Relaxed structures from a DFT study of the hcp Ru(0001) / 14.3 O atoms per nm² / CsCl-type RuAl(110) junction

They can include metastable forms and reference structures, such as a clean host or a free molecule. Learned potentials proposed many of the starting structures, and made any amorphous part.

The stack (Al42O14Ru118), relaxed in r2SCAN under constraints:
174
Lattice="7.231 0 0 2.4955 13.5281 0 0 0 35" pbc="T T F"
Ru 4.129 0.6 6.5
Ru 6.705 1.501 6.5
Ru 2.051 2.403 6.5
Ru 4.628 3.305 6.5
Ru 7.204 4.207 6.5
Ru 2.55 5.109 6.5
Ru 5.127 6.011 6.5
Ru 7.704 6.913 6.5
Ru 3.049 7.815 6.5
Ru 5.626 8.716 6.5
Ru 8.203 9.618 6.5
Ru 3.548 10.52 6.5
Ru 6.125 11.422 6.5
Ru 8.702 12.324 6.5
Ru 4.048 13.226 6.5
Ru 7.23 0.002 8.614
Ru 2.576 0.903 8.614
Ru 5.153 1.805 8.614
Ru 7.73 2.707 8.614
Ru 3.075 3.609 8.614
Ru 5.652 4.511 8.614
Ru 8.229 5.413 8.614
Ru 3.574 6.315 8.614
Ru 6.151 7.217 8.614
Ru 8.728 8.118 8.614
Ru 4.073 9.02 8.614
Ru 6.65 9.922 8.614
Ru 9.227 10.824 8.614
Ru 4.573 11.726 8.614
Ru 7.149 12.628 8.614
Ru 6.707 1.493 10.744
Ru 2.052 2.391 10.741
Ru 4.627 3.294 10.734
Ru 7.201 4.196 10.727
Ru 2.548 5.098 10.713
Ru 5.121 6.006 10.714
Ru 7.698 6.913 10.706
Ru 3.046 7.823 10.707
Ru 5.627 8.724 10.713
Ru 8.205 9.63 10.725
Ru 3.555 10.533 10.735
Ru 6.129 11.437 10.745
Ru 4.129 0.594 10.752
Ru 8.703 12.331 10.753
Ru 4.053 13.225 10.752
Ru 5.643 4.508 12.834
Ru 8.215 5.413 12.808
Ru 3.555 6.314 12.801
Ru 6.137 7.214 12.818
Ru 8.707 8.128 12.824
Ru 4.07 9.018 12.838
Ru 6.66 9.927 12.832
Ru 2.591 0.886 12.899
Ru 5.159 1.796 12.88
Ru 0.498 2.698 12.875
Ru 3.077 3.607 12.86
Ru 2.005 10.824 12.864
Ru 4.594 11.73 12.891
Ru 7.162 12.624 12.909
Ru 2.512 13.516 12.905
Ru 4.153 0.611 14.94
Ru 6.7 1.494 14.917
Ru 2.084 2.386 14.906
Ru 4.646 3.333 14.923
Ru 7.182 4.211 14.942
Ru 2.513 5.117 14.921
Ru 5.071 6.022 14.902
Ru 7.682 6.909 14.909
Ru 3.02 7.825 14.884
Ru 5.642 8.717 14.878
Ru 8.209 9.609 14.911
Ru 3.571 10.493 14.885
Ru 6.166 11.36 14.921
Ru 8.73 12.279 14.926
Ru 4.082 13.204 14.938
Ru 8.167 5.501 17.021
Ru 3.524 6.38 17.023
Ru 6.113 7.248 16.959
Ru 8.603 8.173 17.02
O 3.689 10.494 17.027
O 6.254 11.247 17.047
O 4.203 0.526 17.094
O 6.765 1.408 17.102
O 2.125 2.313 17.102
Al 3.118 3.836 17.105
Ru 5.574 4.676 17.057
Al 4.073 8.756 17.121
O 8.818 12.215 17.067
O 4.162 13.124 17.074
Al 7.668 2.954 17.235
Al 6.757 9.684 18.03
Al 2.119 10.648 17.976
Al 2.631 0.81 18.138
Al 5.249 1.616 18.092
Al 4.736 11.578 18.082
Al 7.258 12.461 18.05
Al 2.639 13.417 18.08
O 7.853 10.897 18.977
O 5.808 0.144 19.088
O 1.139 0.948 19.147
Ru 4.944 6.198 19.136
Ru 7.584 7.033 19.078
O 5.328 10.092 19.093
O 3.164 11.803 19.062
O 5.747 12.764 19.062
O 3.724 1.799 19.238
Ru 4.608 3.703 19.21
Ru 7.022 4.506 19.222
Ru 2.395 5.349 19.179
Ru 2.77 7.887 19.229
Al 5.768 10.183 20.888
Al 3.315 11.909 20.929
Al 5.795 0.112 20.992
Al 3.496 1.807 21.074
Ru 5.923 7.688 21.14
Ru 3.377 9.324 21.119
Ru 1.028 0.98 21.198
Ru 5.986 2.715 21.165
Al 1.121 3.529 21.171
Al 8.238 8.575 21.224
Ru 8.168 11.071 21.205
Ru 3.475 4.366 21.302
Ru 1.129 6.055 21.293
Ru 5.807 12.739 21.267
Al 5.91 5.215 21.373
Al 3.563 6.839 21.386
Ru 4.642 0.943 23.219
Ru 4.721 11.163 23.151
Ru 9.543 12.805 23.223
Ru 2.27 2.664 23.279
Ru 7.119 4.358 23.341
Ru 2.257 7.755 23.321
Al 4.688 8.604 23.335
Ru 7.068 9.479 23.291
Al 2.287 10.286 23.33
Al 2.206 0.162 23.378
Al 7.062 1.807 23.375
Al 4.711 3.467 23.376
Al 2.277 5.209 23.436
Ru 4.699 6.039 23.386
Al 7.076 6.937 23.379
Al 7.149 11.98 23.369
Al 5.849 0.131 25.443
Ru 1.033 0.977 25.443
Al 3.449 1.822 25.443
Ru 5.865 2.668 25.443
Al 1.049 3.513 25.443
Ru 3.465 4.359 25.443
Al 5.881 5.204 25.443
Ru 8.296 6.05 25.443
Al 3.481 6.895 25.443
Ru 5.897 7.741 25.443
Al 8.312 8.586 25.443
Ru 3.497 9.432 25.443
Al 5.913 10.277 25.443
Ru 8.328 11.123 25.443
Al 3.513 11.968 25.443
Ru 5.928 12.814 25.443
Al 2.233 0.131 27.574
Ru 4.649 0.977 27.574
Al 7.064 1.822 27.574
Ru 2.249 2.668 27.574
Al 4.665 3.513 27.574
Ru 7.08 4.359 27.574
Al 2.265 5.204 27.574
Ru 4.681 6.05 27.574
Al 7.096 6.895 27.574
Ru 2.281 7.741 27.574
Al 4.697 8.586 27.574
Ru 7.112 9.432 27.574
Al 2.297 10.277 27.574
Ru 4.713 11.123 27.574
Al 7.128 11.968 27.574
Ru 9.544 12.814 27.574

The stack (Al42O14Ru118), relaxed in r2SCAN under constraints:
174
Lattice="7.231 0 0 2.4955 13.5281 0 0 0 35" pbc="T T F"
Ru 4.129 0.6 6.5
Ru 6.705 1.501 6.5
Ru 2.051 2.403 6.5
Ru 4.628 3.305 6.5
Ru 7.204 4.207 6.5
Ru 2.55 5.109 6.5
Ru 5.127 6.011 6.5
Ru 7.704 6.913 6.5
Ru 3.049 7.815 6.5
Ru 5.626 8.716 6.5
Ru 8.203 9.618 6.5
Ru 3.548 10.52 6.5
Ru 6.125 11.422 6.5
Ru 8.702 12.324 6.5
Ru 4.048 13.226 6.5
Ru 7.23 0.002 8.614
Ru 2.576 0.903 8.614
Ru 5.153 1.805 8.614
Ru 7.73 2.707 8.614
Ru 3.075 3.609 8.614
Ru 5.652 4.511 8.614
Ru 8.229 5.413 8.614
Ru 3.574 6.315 8.614
Ru 6.151 7.217 8.614
Ru 8.728 8.118 8.614
Ru 4.073 9.02 8.614
Ru 6.65 9.922 8.614
Ru 9.227 10.824 8.614
Ru 4.573 11.726 8.614
Ru 7.149 12.628 8.614
Ru 4.13 0.591 10.75
Ru 6.711 1.491 10.74
Ru 2.051 2.391 10.739
Ru 4.627 3.297 10.726
Ru 7.203 4.199 10.726
Ru 2.547 5.101 10.713
Ru 5.12 6.01 10.716
Ru 7.7 6.916 10.706
Ru 3.048 7.822 10.713
Ru 5.627 8.722 10.714
Ru 8.207 9.626 10.731
Ru 3.556 10.529 10.74
Ru 6.131 11.432 10.745
Ru 8.707 12.327 10.753
Ru 4.054 13.221 10.752
Ru 3.081 3.608 12.85
Ru 5.64 4.506 12.825
Ru 8.206 5.41 12.816
Ru 3.556 6.319 12.824
Ru 6.133 7.22 12.826
Ru 8.716 8.129 12.839
Ru 4.077 9.01 12.844
Ru 6.663 9.923 12.84
Ru 2.593 0.883 12.888
Ru 5.164 1.8 12.864
Ru 0.498 2.704 12.874
Ru 2.012 10.816 12.868
Ru 4.595 11.72 12.897
Ru 7.165 12.617 12.901
Ru 2.516 13.519 12.896
Ru 4.165 0.62 14.919
Ru 6.706 1.492 14.911
Ru 2.097 2.39 14.889
Ru 4.637 3.314 14.913
Ru 2.488 5.107 14.899
Ru 5.07 6.009 14.927
Ru 7.677 6.889 14.888
Ru 3.026 7.849 14.913
Ru 5.639 8.714 14.902
Ru 8.209 9.599 14.942
Ru 3.587 10.454 14.903
Ru 6.171 11.382 14.924
Ru 8.748 12.281 14.913
Ru 4.083 13.211 14.931
Ru 7.173 4.223 14.961
Ru 6.074 7.213 16.943
O 6.244 11.454 16.927
Ru 5.497 4.597 17.044
Ru 3.469 6.446 16.954
Ru 8.541 8.149 17.002
O 3.743 10.382 17.024
O 8.862 12.214 17.027
O 4.235 0.591 17.052
O 6.798 1.398 17.088
O 2.143 2.34 17.068
Al 3.073 3.899 17.092
Ru 8.129 5.53 17.099
O 4.166 13.155 17.06
Al 7.679 2.947 17.17
Al 4.418 8.862 17.798
Al 2.163 10.674 17.914
Al 4.793 11.578 18.013
Al 7.291 12.501 17.959
Al 2.653 0.845 18.066
Al 5.296 1.65 18.093
Al 2.669 13.398 18.124
Al 7.087 9.391 18.88
O 5.39 10.004 18.924
O 5.833 0.17 19.044
O 7.927 11.013 19.015
O 3.22 11.787 19.01
O 5.79 12.782 19.04
O 3.767 1.844 19.131
Ru 6.904 4.389 19.128
Ru 4.802 6.372 19.119
O 1.196 0.962 19.164
Ru 2.327 5.354 19.213
Ru 7.326 6.859 19.209
Ru 2.564 7.902 19.157
Ru 4.375 3.756 19.349
Al 8.207 11.128 20.946
Al 5.851 12.862 20.909
Al 1.065 1.066 20.954
Ru 1.078 3.589 21.138
Ru 3.549 1.927 21.196
Ru 8.271 8.609 21.163
Al 3.408 9.468 21.209
Ru 5.783 10.314 21.239
Ru 3.398 11.981 21.232
Ru 5.821 0.147 21.263
Al 5.938 2.765 21.265
Ru 5.857 5.296 21.258
Ru 3.504 6.964 21.303
Al 5.892 7.8 21.261
Al 8.318 6.082 21.389
Al 3.418 4.462 21.474
Ru 2.201 0.162 23.19
Ru 7.088 12.03 23.216
Ru 7.069 1.824 23.288
Ru 4.648 8.64 23.346
Ru 2.233 10.36 23.291
Al 4.613 1.036 23.376
Al 2.236 2.704 23.364
Ru 4.681 3.559 23.384
Al 7.09 4.376 23.375
Ru 2.236 5.271 23.424
Al 4.666 6.101 23.439
Ru 7.056 6.947 23.367
Al 2.227 7.829 23.401
Al 7.069 9.494 23.363
Al 4.672 11.173 23.377
Al 9.514 12.857 23.393
Ru 5.819 0.181 25.469
Al 1.004 1.027 25.469
Ru 3.42 1.872 25.469
Al 5.835 2.718 25.469
Ru 1.02 3.563 25.469
Al 3.435 4.409 25.469
Ru 5.851 5.254 25.469
Al 8.267 6.1 25.469
Ru 3.451 6.945 25.469
Al 5.867 7.791 25.469
Ru 8.283 8.637 25.469
Al 3.467 9.482 25.469
Ru 5.883 10.328 25.469
Al 8.299 11.173 25.469
Ru 3.483 12.019 25.469
Al 5.899 12.864 25.469
Ru 2.204 0.181 27.6
Al 4.619 1.027 27.6
Ru 7.035 1.872 27.6
Al 2.22 2.718 27.6
Ru 4.635 3.563 27.6
Al 7.051 4.409 27.6
Ru 2.236 5.254 27.6
Al 4.651 6.1 27.6
Ru 7.067 6.945 27.6
Al 2.252 7.791 27.6
Ru 4.667 8.637 27.6
Al 7.083 9.482 27.6
Ru 2.268 10.328 27.6
Al 4.683 11.173 27.6
Ru 7.099 12.019 27.6
Al 9.515 12.864 27.6

The stack (Al42O14Ru118), relaxed in r2SCAN under constraints:
174
Lattice="7.231 0 0 2.4955 13.5281 0 0 0 35" pbc="T T F"
Ru 4.129 0.6 6.5
Ru 6.705 1.501 6.5
Ru 2.051 2.403 6.5
Ru 4.628 3.305 6.5
Ru 7.204 4.207 6.5
Ru 2.55 5.109 6.5
Ru 5.127 6.011 6.5
Ru 7.704 6.913 6.5
Ru 3.049 7.815 6.5
Ru 5.626 8.716 6.5
Ru 8.203 9.618 6.5
Ru 3.548 10.52 6.5
Ru 6.125 11.422 6.5
Ru 8.702 12.324 6.5
Ru 4.048 13.226 6.5
Ru 7.23 0.002 8.614
Ru 2.576 0.903 8.614
Ru 5.153 1.805 8.614
Ru 7.73 2.707 8.614
Ru 3.075 3.609 8.614
Ru 5.652 4.511 8.614
Ru 8.229 5.413 8.614
Ru 3.574 6.315 8.614
Ru 6.151 7.217 8.614
Ru 8.728 8.118 8.614
Ru 4.073 9.02 8.614
Ru 6.65 9.922 8.614
Ru 9.227 10.824 8.614
Ru 4.573 11.726 8.614
Ru 7.149 12.628 8.614
Ru 4.131 0.593 10.748
Ru 6.712 1.492 10.74
Ru 2.053 2.392 10.738
Ru 4.628 3.299 10.729
Ru 7.203 4.199 10.725
Ru 2.545 5.102 10.715
Ru 5.121 6.007 10.716
Ru 7.7 6.914 10.707
Ru 3.047 7.823 10.712
Ru 5.626 8.723 10.713
Ru 8.207 9.625 10.73
Ru 3.556 10.529 10.739
Ru 6.131 11.431 10.744
Ru 8.709 12.328 10.753
Ru 4.054 13.222 10.754
Ru 5.649 4.507 12.834
Ru 8.196 5.404 12.823
Ru 3.553 6.322 12.82
Ru 6.129 7.221 12.827
Ru 8.714 8.129 12.839
Ru 4.074 9.011 12.844
Ru 6.664 9.923 12.84
Ru 0.019 0.001 12.901
Ru 2.594 0.891 12.887
Ru 5.174 1.797 12.865
Ru 7.729 2.709 12.872
Ru 3.08 3.606 12.852
Ru 2.013 10.815 12.866
Ru 4.594 11.719 12.895
Ru 7.165 12.615 12.895
Ru 4.177 0.613 14.904
Ru 6.728 1.533 14.927
Ru 2.073 2.398 14.889
Ru 4.648 3.313 14.911
Ru 2.475 5.113 14.892
Ru 5.061 6.014 14.923
Ru 7.665 6.891 14.891
Ru 3.025 7.843 14.912
Ru 5.636 8.713 14.902
Ru 8.208 9.598 14.945
Ru 3.586 10.454 14.904
Ru 6.173 11.383 14.92
Ru 8.748 12.279 14.905
Ru 4.088 13.215 14.92
Ru 7.181 4.199 14.975
Ru 6.061 7.207 16.944
O 6.256 11.452 16.93
O 4.281 0.568 17.026
Al 3.076 3.905 17.044
Ru 5.509 4.591 17.028
Ru 3.464 6.441 16.95
Ru 8.527 8.131 17
O 3.749 10.381 17.032
O 8.875 12.198 17.019
O 4.182 13.152 17.05
O 6.838 1.456 17.102
O 2.196 2.323 17.058
Ru 8.098 5.495 17.082
Al 4.417 8.857 17.813
Al 2.178 10.66 17.934
Al 2.731 0.801 18.012
Al 0.692 2.63 17.981
Al 4.805 11.57 18.009
Al 7.312 12.489 17.96
Al 5.304 1.667 18.056
Al 2.664 13.38 18.071
Al 7.091 9.4 18.889
O 5.394 10.013 18.931
O 5.854 0.18 19.023
O 7.936 11.023 19.021
O 3.235 11.832 19.002
O 5.789 12.8 19.028
O 1.178 1.121 19.053
O 3.784 1.829 19.107
Ru 6.833 4.42 19.134
Ru 4.767 6.381 19.126
Ru 2.289 5.339 19.183
Ru 7.305 6.883 19.202
Ru 2.543 7.91 19.153
Ru 4.33 3.76 19.334
Al 5.849 12.878 20.918
Al 1.074 1.075 20.959
Al 8.201 11.143 20.964
Ru 1.059 3.594 21.149
Ru 5.832 0.168 21.247
Ru 3.538 1.932 21.177
Ru 8.253 8.616 21.165
Al 3.388 9.484 21.2
Ru 5.77 10.327 21.241
Ru 3.4 12.01 21.225
Al 5.924 2.777 21.26
Ru 5.826 5.31 21.268
Ru 3.481 6.975 21.301
Al 5.873 7.812 21.252
Al 8.298 6.088 21.376
Al 3.395 4.47 21.467
Ru 2.191 0.177 23.212
Ru 7.072 12.041 23.218
Ru 7.056 1.835 23.288
Ru 4.631 8.653 23.34
Ru 2.218 10.369 23.291
Al 4.602 1.046 23.363
Al 2.224 2.713 23.359
Ru 4.663 3.568 23.379
Al 7.073 4.384 23.374
Ru 2.217 5.28 23.419
Al 4.643 6.112 23.441
Ru 7.038 6.955 23.361
Al 2.209 7.838 23.401
Al 7.053 9.505 23.362
Al 4.654 11.188 23.374
Al 9.501 12.867 23.388
Ru 5.803 0.192 25.467
Al 0.988 1.037 25.467
Ru 3.403 1.883 25.467
Al 5.819 2.728 25.467
Ru 1.004 3.574 25.467
Al 3.419 4.419 25.467
Ru 5.835 5.265 25.467
Al 8.251 6.11 25.467
Ru 3.435 6.956 25.467
Al 5.851 7.801 25.467
Ru 8.267 8.647 25.467
Al 3.451 9.492 25.467
Ru 5.867 10.338 25.467
Al 8.283 11.183 25.467
Ru 3.467 12.029 25.467
Al 5.883 12.874 25.467
Ru 2.187 0.192 27.598
Al 4.603 1.037 27.598
Ru 7.019 1.883 27.598
Al 2.203 2.728 27.598
Ru 4.619 3.574 27.598
Al 7.035 4.419 27.598
Ru 2.219 5.265 27.598
Al 4.635 6.11 27.598
Ru 7.051 6.956 27.598
Al 2.235 7.801 27.598
Ru 4.651 8.647 27.598
Al 7.067 9.492 27.598
Ru 2.251 10.338 27.598
Al 4.667 11.183 27.598
Ru 7.083 12.029 27.598
Al 9.498 12.874 27.598

The stack (Al44O14Ru120), relaxed in r2SCAN under constraints:
178
Lattice="7.231 0 0 2.4955 13.5281 0 0 0 35" pbc="T T F"
Ru 4.129 0.6 6.5
Ru 6.705 1.501 6.5
Ru 2.051 2.403 6.5
Ru 4.628 3.305 6.5
Ru 7.204 4.207 6.5
Ru 2.55 5.109 6.5
Ru 5.127 6.011 6.5
Ru 7.704 6.913 6.5
Ru 3.049 7.815 6.5
Ru 5.626 8.716 6.5
Ru 8.203 9.618 6.5
Ru 3.548 10.52 6.5
Ru 6.125 11.422 6.5
Ru 8.702 12.324 6.5
Ru 4.048 13.226 6.5
Ru 7.23 0.002 8.614
Ru 2.576 0.903 8.614
Ru 5.153 1.805 8.614
Ru 7.73 2.707 8.614
Ru 3.075 3.609 8.614
Ru 5.652 4.511 8.614
Ru 8.229 5.413 8.614
Ru 3.574 6.315 8.614
Ru 6.151 7.217 8.614
Ru 8.728 8.118 8.614
Ru 4.073 9.02 8.614
Ru 6.65 9.922 8.614
Ru 9.227 10.824 8.614
Ru 4.573 11.726 8.614
Ru 7.149 12.628 8.614
Ru 4.134 0.609 10.722
Ru 6.711 1.509 10.735
Ru 2.052 2.409 10.729
Ru 4.63 3.312 10.737
Ru 7.201 4.211 10.732
Ru 2.543 5.108 10.725
Ru 5.119 6.01 10.718
Ru 7.699 6.906 10.711
Ru 3.042 7.81 10.727
Ru 5.621 8.715 10.724
Ru 8.204 9.619 10.722
Ru 3.555 10.518 10.716
Ru 6.134 11.422 10.734
Ru 8.705 12.33 10.73
Ru 4.054 13.238 10.734
Ru 6.151 7.188 12.824
Ru 8.698 8.101 12.826
Ru 2.008 10.814 12.825
Ru 4.586 11.712 12.831
Ru 7.158 12.655 12.848
Ru 0.02 0.004 12.866
Ru 2.603 0.931 12.861
Ru 5.142 1.819 12.868
Ru 0.518 2.731 12.881
Ru 3.067 3.619 12.868
Ru 5.636 4.528 12.86
Ru 8.212 5.437 12.863
Ru 3.571 6.303 12.855
Ru 4.053 9.004 12.853
Ru 6.658 9.913 12.85
Ru 6.161 11.453 14.849
Ru 8.674 12.224 14.846
Ru 4.155 0.637 14.944
Ru 6.682 1.598 14.884
Ru 2.108 2.457 14.931
Ru 2.958 7.796 14.937
Ru 5.597 8.666 14.904
Ru 8.259 9.58 14.888
Ru 3.567 10.513 14.86
Ru 4.217 13.197 14.861
Ru 4.623 3.294 14.958
Ru 7.172 4.244 14.994
Ru 2.514 5.138 14.969
Ru 5.1 6.031 15
Ru 7.653 6.931 15.027
Al 2.646 13.466 16.669
Al 6.665 9.704 16.937
Al 3.962 8.698 17.019
O 3.75 10.48 17.025
O 6.306 11.485 16.963
O 6.712 1.479 17.146
Al 7.655 3.009 17.149
Ru 3.081 3.786 17.076
Ru 5.48 4.569 17.123
Ru 3.488 6.24 17.121
O 8.831 12.133 17.068
Ru 8.191 5.519 17.228
Ru 6.039 7.14 17.196
Ru 8.58 8.148 17.232
O 4.241 13.052 17.213
O 4.247 0.554 17.288
O 1.945 2.174 17.699
Al 2.206 10.61 18.008
Al 4.837 11.473 18.137
Al 7.362 12.473 18.149
Al 2.698 0.592 18.292
Al 5.321 1.638 18.295
O 5.826 9.953 18.657
O 8.074 11.056 19.113
O 5.843 0.144 19.217
O 3.357 11.522 19.197
O 5.836 12.614 19.23
Ru 7.055 4.275 19.307
Ru 5.059 5.877 19.283
Ru 2.399 5.236 19.387
Ru 7.392 6.808 19.422
Ru 2.631 7.928 19.38
O 3.553 1.691 19.509
Al 1.851 2.61 19.529
Ru 4.926 8.365 19.529
Al 7.422 9.44 19.525
O 1.268 0.789 19.601
Ru 4.552 3.496 19.635
Al 2.607 12.991 19.828
Al 5.984 12.685 21.226
Ru 6.027 5.125 21.545
Ru 3.684 6.77 21.522
Ru 8.501 8.487 21.537
Ru 3.69 1.756 21.605
Al 6.075 2.608 21.593
Ru 1.156 3.488 21.646
Ru 5.969 10.138 21.634
Ru 5.876 0.036 21.703
Al 1.223 0.916 21.653
Al 1.25 5.974 21.659
Al 6.091 7.625 21.69
Al 3.611 9.277 21.673
Al 8.402 11.023 21.684
Ru 3.656 11.781 21.719
Al 3.548 4.309 21.766
Ru 2.395 -0.001 23.705
Ru 7.215 1.728 23.748
Ru 7.245 11.913 23.737
Al 4.78 0.92 23.818
Al 2.41 2.556 23.765
Ru 4.833 3.427 23.757
Al 7.224 4.27 23.803
Ru 2.405 5.122 23.793
Al 4.824 5.955 23.779
Ru 7.245 6.801 23.756
Al 2.426 7.645 23.761
Ru 4.83 8.469 23.771
Al 7.246 9.355 23.762
Ru 2.419 10.178 23.778
Al 4.865 11.001 23.819
Al 2.453 12.726 23.794
Ru 5.988 0.033 25.888
Al 1.173 0.879 25.888
Ru 3.588 1.724 25.888
Al 6.004 2.57 25.888
Ru 1.189 3.415 25.888
Al 3.604 4.261 25.888
Ru 6.02 5.106 25.888
Al 1.205 5.952 25.888
Ru 3.62 6.797 25.888
Al 6.036 7.643 25.888
Ru 8.452 8.488 25.888
Al 3.636 9.334 25.888
Ru 6.052 10.179 25.888
Al 8.468 11.025 25.888
Ru 3.652 11.87 25.888
Al 6.068 12.716 25.888
Ru 2.373 0.033 28.02
Al 4.788 0.879 28.02
Ru 7.204 1.724 28.02
Al 2.389 2.57 28.02
Ru 4.804 3.415 28.02
Al 7.22 4.261 28.02
Ru 2.405 5.106 28.02
Al 4.82 5.952 28.02
Ru 7.236 6.797 28.02
Al 2.421 7.643 28.02
Ru 4.836 8.488 28.02
Al 7.252 9.334 28.02
Ru 2.437 10.179 28.02
Al 4.852 11.025 28.02
Ru 7.268 11.87 28.02
Al 2.453 12.716 28.02

The stack (Al43O14Ru119), relaxed in r2SCAN under constraints:
176
Lattice="7.231 0 0 2.4955 13.5281 0 0 0 35" pbc="T T F"
Ru 4.129 0.6 6.5
Ru 6.705 1.501 6.5
Ru 2.051 2.403 6.5
Ru 4.628 3.305 6.5
Ru 7.204 4.207 6.5
Ru 2.55 5.109 6.5
Ru 5.127 6.011 6.5
Ru 7.704 6.913 6.5
Ru 3.049 7.815 6.5
Ru 5.626 8.716 6.5
Ru 8.203 9.618 6.5
Ru 3.548 10.52 6.5
Ru 6.125 11.422 6.5
Ru 8.702 12.324 6.5
Ru 4.048 13.226 6.5
Ru 7.23 0.002 8.614
Ru 2.576 0.903 8.614
Ru 5.153 1.805 8.614
Ru 7.73 2.707 8.614
Ru 3.075 3.609 8.614
Ru 5.652 4.511 8.614
Ru 8.229 5.413 8.614
Ru 3.574 6.315 8.614
Ru 6.151 7.217 8.614
Ru 8.728 8.118 8.614
Ru 4.073 9.02 8.614
Ru 6.65 9.922 8.614
Ru 9.227 10.824 8.614
Ru 4.573 11.726 8.614
Ru 7.149 12.628 8.614
Ru 4.129 0.591 10.747
Ru 6.708 1.491 10.735
Ru 2.05 2.394 10.734
Ru 4.624 3.296 10.727
Ru 7.202 4.199 10.72
Ru 2.545 5.102 10.706
Ru 5.12 6.011 10.713
Ru 7.698 6.916 10.701
Ru 3.048 7.823 10.708
Ru 5.627 8.729 10.718
Ru 8.204 9.63 10.731
Ru 3.553 10.531 10.736
Ru 6.129 11.427 10.748
Ru 8.703 12.323 10.748
Ru 4.052 13.223 10.745
Ru 3.068 3.61 12.848
Ru 5.642 4.518 12.81
Ru 8.207 5.421 12.809
Ru 3.565 6.308 12.807
Ru 6.136 7.215 12.813
Ru 8.714 8.109 12.818
Ru 4.067 9.019 12.848
Ru 2.579 0.892 12.886
Ru 5.157 1.798 12.871
Ru 7.727 2.712 12.868
Ru 6.665 9.926 12.876
Ru 2 10.823 12.888
Ru 4.594 11.737 12.896
Ru 7.162 12.618 12.906
Ru 2.513 13.508 12.89
Ru 4.127 0.598 14.914
Ru 6.739 1.474 14.89
Ru 2.089 2.403 14.896
Ru 4.612 3.319 14.917
Ru 7.19 4.239 14.933
Ru 2.504 5.113 14.892
Ru 7.643 6.884 14.91
Ru 3.043 7.814 14.889
Ru 5.633 8.699 14.89
Ru 8.198 9.636 14.926
Ru 3.586 10.527 14.887
Ru 6.144 11.385 14.941
Ru 8.731 12.324 14.936
Ru 4.069 13.229 14.935
Ru 5.1 6.028 14.951
Ru 3.529 6.357 17.005
Ru 1.48 7.95 17.001
O 8.271 9.891 16.973
O 4.194 0.572 17.131
O 6.816 1.434 17.097
Al 5.156 2.073 17.128
Al 7.656 3.019 17.08
Al 3.102 3.942 17.139
Ru 5.566 4.598 17.059
Ru 8.139 5.517 17.103
Ru 6.107 7.242 17.082
Al 4.112 8.816 17.095
O 3.636 10.545 17.053
O 8.798 12.382 17.123
O 4.114 13.21 17.139
O 2.132 2.365 17.244
O 6.205 11.354 17.188
Al 2.129 10.878 18.013
Al 2.678 0.768 18.109
Al 6.831 9.837 18.054
Al 4.66 11.697 18.054
Al 0.063 0.026 18.233
Al 7.3 12.625 18.173
Ru 4.95 6.06 19.135
O 7.892 10.998 19.125
O 3.194 11.887 19.109
O 5.728 12.788 19.144
Ru 7.054 4.41 19.201
Ru 7.441 6.948 19.239
Ru 2.843 7.837 19.172
O 5.821 0.129 19.265
O 1.17 1.059 19.272
O 3.449 1.883 19.323
Ru 2.398 5.286 19.306
Al 1.835 2.793 19.406
Ru 4.632 3.497 19.396
Ru 5.24 8.65 19.439
Al 8.241 11.052 21.003
Al 5.822 12.779 21.052
Al 1.072 0.959 21.236
Ru 8.415 8.544 21.192
Al 3.486 9.424 21.332
Ru 5.859 10.193 21.276
Ru 3.433 11.923 21.349
Ru 5.843 0.082 21.375
Ru 3.596 1.84 21.391
Al 5.992 2.669 21.412
Ru 5.972 5.187 21.393
Ru 3.659 6.886 21.382
Ru 1.084 3.57 21.49
Al 3.513 4.389 21.487
Al 1.201 6.052 21.459
Al 6.076 7.647 21.524
Ru 7.223 12.015 23.311
Ru 2.322 0.117 23.396
Ru 2.341 10.334 23.433
Al 4.727 1.007 23.549
Ru 7.162 1.799 23.462
Al 2.357 2.659 23.531
Ru 4.766 3.529 23.507
Ru 2.368 5.239 23.535
Ru 7.213 6.903 23.526
Al 2.362 7.796 23.487
Ru 4.764 8.615 23.476
Al 7.193 9.455 23.474
Al 4.788 11.138 23.491
Al 2.408 12.834 23.522
Al 7.161 4.365 23.581
Al 4.786 6.074 23.564
Ru 5.933 0.143 25.61
Al 1.118 0.988 25.61
Ru 3.533 1.834 25.61
Al 5.949 2.679 25.61
Ru 1.134 3.525 25.61
Al 3.549 4.37 25.61
Ru 5.965 5.216 25.61
Al 1.15 6.061 25.61
Ru 3.565 6.907 25.61
Al 5.981 7.752 25.61
Ru 8.397 8.598 25.61
Al 3.581 9.443 25.61
Ru 5.997 10.289 25.61
Al 8.413 11.134 25.61
Ru 3.597 11.98 25.61
Al 6.013 12.825 25.61
Ru 2.318 0.143 27.741
Al 4.733 0.988 27.741
Ru 7.149 1.834 27.741
Al 2.334 2.679 27.741
Ru 4.749 3.525 27.741
Al 7.165 4.37 27.741
Ru 2.35 5.216 27.741
Al 4.765 6.061 27.741
Ru 7.181 6.907 27.741
Al 2.365 7.752 27.741
Ru 4.781 8.598 27.741
Al 7.197 9.443 27.741
Ru 2.381 10.289 27.741
Al 4.797 11.134 27.741
Ru 7.213 11.98 27.741
Al 2.397 12.825 27.741
